Relaxed structures: Fm-3m Au(100) on F-43m NbRuSb(100)

9 cells of Au(100) on 4 of NbRuSb(100), with [01-1] along [01-1]; the film is strained by −0.3% and −0.3% in the plane and +0.4% along its normal. The learned potential PET-MAD placed the film on the substrate, for up to three pairs of terminations. DFT then relaxed up to 6 Å on each side of the interface, with the rest of the substrate held and the rest of the film rigid, and the same atoms of each slab alone.

The interface (Au54Nb32Ru32Sb32), relaxed in r2SCAN+rVV10:
150
Lattice="0 8.6973 0 -8.6973 0 0 0 0 50.4" pbc="T T F"
Ru -2.172 0.009 7.258
Ru -6.521 4.357 7.258
Sb -8.448 0.006 8.286
Sb -4.594 0.005 8.284
Sb -4.099 4.355 8.286
Sb -0.246 4.354 8.284
Nb -2.174 2.02 8.575
Nb -6.521 2.331 8.573
Nb -6.523 6.369 8.575
Nb -2.172 6.679 8.573
Ru -8.695 2.178 9.996
Ru -4.348 2.177 9.997
Ru -4.346 6.527 9.996
Ru 0.001 6.526 9.997
Nb -8.682 0.001 11.497
Nb -4.362 0.001 11.498
Sb -6.521 2.184 11.548
Sb -2.171 2.167 11.548
Nb -4.333 4.349 11.497
Nb -0.014 4.35 11.498
Sb -6.52 6.516 11.548
Sb -2.172 6.533 11.548
Ru -6.523 0 13.049
Ru -2.174 0 13.049
Ru -6.523 4.349 13.049
Ru -2.174 4.349 13.049
Sb -4.349 0 14.586
Sb 0 0 14.586
Nb -6.523 2.174 14.586
Nb -2.174 2.174 14.586
Sb -4.349 4.349 14.586
Sb 0 4.349 14.586
Nb -6.523 6.523 14.586
Nb -2.174 6.523 14.586
Ru -4.349 2.174 16.124
Ru 0 2.174 16.124
Ru -4.349 6.523 16.124
Ru 0 6.523 16.124
Nb -4.349 0 17.661
Nb 0 0 17.661
Sb -6.523 2.174 17.661
Sb -2.174 2.174 17.661
Nb -4.349 4.349 17.661
Nb 0 4.349 17.661
Sb -6.523 6.523 17.661
Sb -2.174 6.523 17.661
Ru -6.523 0 19.198
Ru -2.174 0 19.198
Ru -6.523 4.349 19.198
Ru -2.174 4.349 19.198
Sb -4.349 0 20.736
Sb 0 0 20.736
Nb -6.523 2.174 20.736
Nb -2.174 2.174 20.736
Sb -4.349 4.349 20.736
Sb 0 4.349 20.736
Nb -6.523 6.523 20.736
Nb -2.174 6.523 20.736
Ru -4.349 2.174 22.273
Ru 0 2.174 22.273
Ru -4.349 6.523 22.273
Ru 0 6.523 22.273
Nb -4.349 0 23.811
Nb 0 0 23.811
Sb -6.523 2.174 23.811
Sb -2.174 2.174 23.811
Nb -4.349 4.349 23.811
Nb 0 4.349 23.811
Sb -6.523 6.523 23.811
Sb -2.174 6.523 23.811
Ru -6.523 0 25.348
Ru -2.174 0 25.348
Ru -6.523 4.349 25.348
Ru -2.174 4.349 25.348
Sb -8.695 0.014 26.882
Sb -4.351 0.014 26.882
Nb -6.523 2.179 26.93
Nb -2.174 2.162 26.889
Sb -8.691 4.335 26.883
Sb -4.355 4.335 26.883
Nb -6.523 6.526 26.869
Nb -2.174 6.529 26.858
Ru -8.695 6.526 28.382
Ru -4.352 6.526 28.382
Ru -8.669 2.173 28.459
Ru -4.378 2.173 28.459
Sb -2.175 6.548 29.839
Sb -2.175 2.183 29.909
Sb -6.523 6.265 29.934
Nb -4.31 4.344 29.978
Nb -0.039 4.344 29.979
Nb -8.567 8.655 29.954
Nb -4.481 8.655 29.954
Sb -6.523 2.266 30.179
Ru -2.173 4.422 31.267
Ru -6.524 8.502 31.3
Au -2.176 8.673 31.51
Au -8.196 3.661 32.623
Au -4.855 3.662 32.621
Au -8.052 6.5 32.654
Au -4.994 6.502 32.656
Au -8.503 0.815 32.844
Au -4.546 0.816 32.844
Au -2.177 2.417 32.949
Au -2.174 6.427 33.059
Au -6.525 2.162 34.571
Au -6.525 8.009 34.595
Au -6.524 5.035 34.702
Au -3.668 4.959 34.864
Au -0.682 4.96 34.866
Au -3.65 7.897 34.927
Au -0.701 7.898 34.928
Au -3.71 2.118 35.125
Au -0.643 2.118 35.124
Au -2.176 6.436 36.923
Au -7.939 6.458 36.894
Au -5.11 6.457 36.893
Au -7.916 0.626 36.952
Au -5.134 0.625 36.952
Au -2.176 0.615 36.98
Au -7.924 3.601 36.959
Au -5.126 3.601 36.959
Au -2.176 3.588 36.986
Au -6.526 2.107 39
Au -3.627 2.107 39
Au -0.728 2.107 39
Au -6.526 5.006 39
Au -3.627 5.006 39
Au -0.728 5.006 39
Au -6.526 7.905 39
Au -3.627 7.905 39
Au -0.728 7.905 39
Au -7.981 0.646 41.078
Au -5.082 0.646 41.078
Au -2.183 0.646 41.078
Au -7.981 3.545 41.078
Au -5.082 3.545 41.078
Au -2.183 3.545 41.078
Au -7.981 6.444 41.078
Au -5.082 6.444 41.078
Au -2.183 6.444 41.078
Au -6.53 2.097 43.127
Au -3.631 2.097 43.127
Au -0.732 2.097 43.127
Au -6.53 4.996 43.127
Au -3.631 4.996 43.127
Au -0.732 4.996 43.127
Au -6.53 7.895 43.127
Au -3.631 7.895 43.127
Au -0.732 7.895 43.127

The strained slab of Fm-3m Au(100) alone (Au54), relaxed in r2SCAN+rVV10:
54
Lattice="0 8.6973 0 -8.6973 0 0 0 0 24" pbc="T T F"
Au -7.972 0.665 6.944
Au -5.073 0.665 6.944
Au -2.173 0.665 6.944
Au -7.972 3.564 6.944
Au -5.072 3.564 6.944
Au -2.173 3.564 6.944
Au -7.972 6.463 6.944
Au -5.072 6.463 6.944
Au -2.173 6.463 6.944
Au -6.523 2.115 8.944
Au -3.624 2.115 8.944
Au -0.725 2.115 8.944
Au -6.523 5.014 8.943
Au -3.624 5.014 8.944
Au -0.725 5.014 8.944
Au -6.524 7.913 8.944
Au -3.624 7.913 8.944
Au -0.725 7.913 8.944
Au -7.975 0.666 10.984
Au -5.076 0.667 10.984
Au -2.177 0.666 10.984
Au -7.974 3.566 10.984
Au -5.075 3.566 10.984
Au -2.176 3.565 10.984
Au -7.974 6.465 10.984
Au -5.076 6.465 10.984
Au -2.176 6.464 10.984
Au -6.527 2.115 13.036
Au -3.628 2.115 13.036
Au -0.729 2.115 13.036
Au -6.527 5.014 13.036
Au -3.628 5.014 13.036
Au -0.729 5.014 13.036
Au -6.527 7.913 13.036
Au -3.628 7.913 13.036
Au -0.729 7.913 13.036
Au -7.983 0.655 15.115
Au -5.084 0.655 15.115
Au -2.185 0.655 15.115
Au -7.983 3.554 15.115
Au -5.084 3.554 15.115
Au -2.185 3.554 15.115
Au -7.983 6.453 15.115
Au -5.084 6.453 15.115
Au -2.185 6.453 15.115
Au -6.532 2.106 17.164
Au -3.633 2.106 17.164
Au -0.734 2.106 17.164
Au -6.532 5.005 17.164
Au -3.633 5.005 17.164
Au -0.734 5.005 17.164
Au -6.532 7.904 17.164
Au -3.633 7.904 17.164
Au -0.734 7.904 17.164
